Relaxed crystal structures

MgGeAs2 (I-42d), relaxed in r2SCAN:
{"group": "I-42d", "cell": {"a": 5.965, "c": 11.084}, "sites": [["Mg", "4a", 0, 0, 0], ["Ge", "4b", 0, 0, 0.5], ["As", "8d", 0.2748, 0.25, 0.125]]}

BeGeP2 (I-42d), relaxed in r2SCAN:
{"group": "I-42d", "cell": {"a": 5.19, "c": 10.405}, "sites": [["Be", "4a", 0, 0, 0], ["Ge", "4b", 0, 0, 0.5], ["P", "8d", 0.2246, 0.25, 0.125]]}

CaGeN2 (I-42d), relaxed in r2SCAN:
{"group": "I-42d", "cell": {"a": 5.422, "c": 7.161}, "sites": [["Ca", "4a", 0, 0, 0], ["Ge", "4b", 0, 0, 0.5], ["N", "8d", 0.3285, 0.25, 0.125]]}

MgGeP2 (I-42d), relaxed in r2SCAN:
{"group": "I-42d", "cell": {"a": 5.759, "c": 10.629}, "sites": [["Mg", "4a", 0, 0, 0], ["Ge", "4b", 0, 0, 0.5], ["P", "8d", 0.2796, 0.25, 0.125]]}

ZnGeP2 (I-42d), relaxed in r2SCAN:
{"group": "I-42d", "cell": {"a": 5.449, "c": 10.731}, "sites": [["Zn", "4a", 0, 0, 0], ["Ge", "4b", 0, 0, 0.5], ["P", "8d", 0.2542, 0.25, 0.125]]}

BeGeAs2 (I-42d), relaxed in r2SCAN:
{"group": "I-42d", "cell": {"a": 5.406, "c": 10.854}, "sites": [["Be", "4a", 0, 0, 0], ["Ge", "4b", 0, 0, 0.5], ["As", "8d", 0.2216, 0.25, 0.125]]}
